Relaxed point defects in YSnSbO6 (P-31c)

Each is one defect in a periodic cell, named by the atoms that it adds and removes. Nearby atoms may have rearranged, and its site needn't be the most stable one. Unless it was free, the lattice is the bulk crystal's, which may come from another functional.

One interstitial H atom (HO48Sb8Sn8Y8, charge -1), loosely relaxed in r2SCAN:
73
Lattice="0 0 9.7102 10.5847 0 0 5.2923 9.1666 0" pbc="T T T"
Y 7.947 4.627 0.013
Y 13.251 4.689 0.01
Y 10.66 9.164 0.016
O 4.674 1.689 1.21
O 7.249 0.062 1.332
O 9.643 1.591 1.304
O 7.187 2.984 1.348
O 12.304 3.216 1.286
O 4.584 4.663 1.316
O 9.798 4.677 1.34
O 12.205 6.272 1.319
O 4.323 7.458 1.319
O 6.986 6.149 1.408
O 9.642 7.543 1.358
O 6.68 8.849 1.375
H 0.861 0.093 2.103
Sb 2.796 1.61 2.276
Sb 8.009 1.536 2.431
Sn 5.421 3.106 2.409
Sn 10.626 3.079 2.398
Sb 5.288 6.128 2.441
Sb 10.575 6.131 2.437
Sn 7.938 7.619 2.54
Sn 13.222 7.646 2.479
O 8.748 0.05 3.531
O 6.363 1.633 3.538
O 11.47 1.591 3.493
O 8.879 2.943 3.525
O 3.671 2.978 3.508
O 11.351 4.673 3.538
O 3.615 6.164 3.532
O 11.467 7.537 3.537
O 6.082 4.674 3.554
O 8.943 6.146 3.565
O 6.148 7.494 3.597
O 8.735 9.081 3.647
Y 5.254 0.057 4.828
Y 2.652 4.524 4.816
Y 7.956 4.568 4.846
Y 0.048 0.083 4.862
O 12.333 6.22 6.136
O 12.463 9.132 6.119
O 4.362 1.685 6.217
O 9.671 1.678 6.199
O 6.912 3.009 6.17
O 12.228 2.961 6.207
O 4.513 4.55 6.184
O 9.815 4.53 6.192
O 7.074 6.254 6.188
O 9.61 7.596 6.213
O 14.899 7.601 6.154
O 7.179 9.137 6.237
Sn 7.9 1.559 7.231
Sn 5.299 6.134 7.233
Sb 13.21 7.645 7.192
Sn 2.636 1.541 7.346
Sb 5.266 3.084 7.299
Sb 10.573 3.066 7.308
Sn 10.586 6.115 7.256
Sb 7.953 7.658 7.303
O 6.182 1.67 8.347
O 14.146 6.316 8.337
O 11.586 7.553 8.331
O 13.877 9.133 8.326
O 11.442 1.645 8.402
O 3.608 3.027 8.396
O 8.898 2.987 8.373
O 6.047 4.562 8.368
O 11.346 4.553 8.368
O 8.851 6.257 8.384
O 6.273 7.558 8.367
O 8.684 9.127 8.45
Y 15.683 9.11 9.573

One interstitial H atom (HO48Sb8Sn8Y8, atomic moments summing to 0.9 μB), loosely relaxed in r2SCAN:
73
Lattice="0 0 9.7102 10.5847 0 0 5.2923 9.1666 0" pbc="T T T"
Y 5.339 0.003 0.001
O 7.215 0.06 1.328
O 9.627 1.588 1.308
O 4.484 1.653 1.281
O 7.124 2.954 1.329
O 12.335 3.067 1.308
O 4.564 4.66 1.324
O 9.815 4.665 1.325
O 12.238 6.235 1.32
O 4.378 7.51 1.326
O 9.666 7.53 1.345
O 6.976 6.185 1.367
O 6.845 9.055 1.397
H 0.91 0.113 2.121
Sb 7.981 1.53 2.427
Sb 2.758 1.63 2.43
Sn 5.384 3.099 2.415
Sn 10.604 3.071 2.39
Sb 5.294 6.132 2.431
Sb 10.597 6.119 2.427
Sn 7.963 7.599 2.505
Sn 13.234 7.651 2.451
O 8.734 0.056 3.527
O 0.931 1.567 3.475
O 6.33 1.627 3.528
O 8.867 2.936 3.513
O 11.362 4.645 3.518
O 6.093 4.678 3.53
O 3.634 6.191 3.528
O 6.175 7.531 3.548
O 11.481 7.524 3.528
O 3.658 2.998 3.568
O 8.96 6.16 3.559
O 8.725 9.161 3.553
Y 5.285 0.031 4.844
Y 10.592 0.042 4.887
Y 7.953 4.572 4.856
Y 13.228 4.585 4.852
O 12.464 9.131 6.141
O 4.379 1.664 6.207
O 9.672 1.675 6.19
O 6.921 3.003 6.171
O 12.234 2.968 6.188
O 4.516 4.549 6.185
O 9.822 4.536 6.185
O 12.321 6.242 6.157
O 7.056 6.254 6.182
O 9.602 7.591 6.201
O 14.888 7.588 6.171
O 7.18 9.132 6.208
Sn 7.907 1.558 7.245
Sb 13.208 7.647 7.23
Sn 2.64 1.538 7.317
Sb 5.27 3.075 7.288
Sb 10.58 3.067 7.291
Sn 5.294 6.125 7.254
Sn 10.575 6.117 7.272
Sb 7.943 7.654 7.292
O 13.903 9.135 8.343
O 11.453 1.649 8.383
O 6.181 1.673 8.363
O 3.614 3.01 8.385
O 8.91 2.987 8.37
O 11.349 4.546 8.371
O 6.045 4.551 8.372
O 8.836 6.253 8.379
O 14.134 6.294 8.358
O 6.268 7.567 8.366
O 11.57 7.562 8.351
O 8.673 9.124 8.435
Y 15.72 9.135 9.571
Y 7.942 4.609 9.706
Y 13.247 4.642 9.708
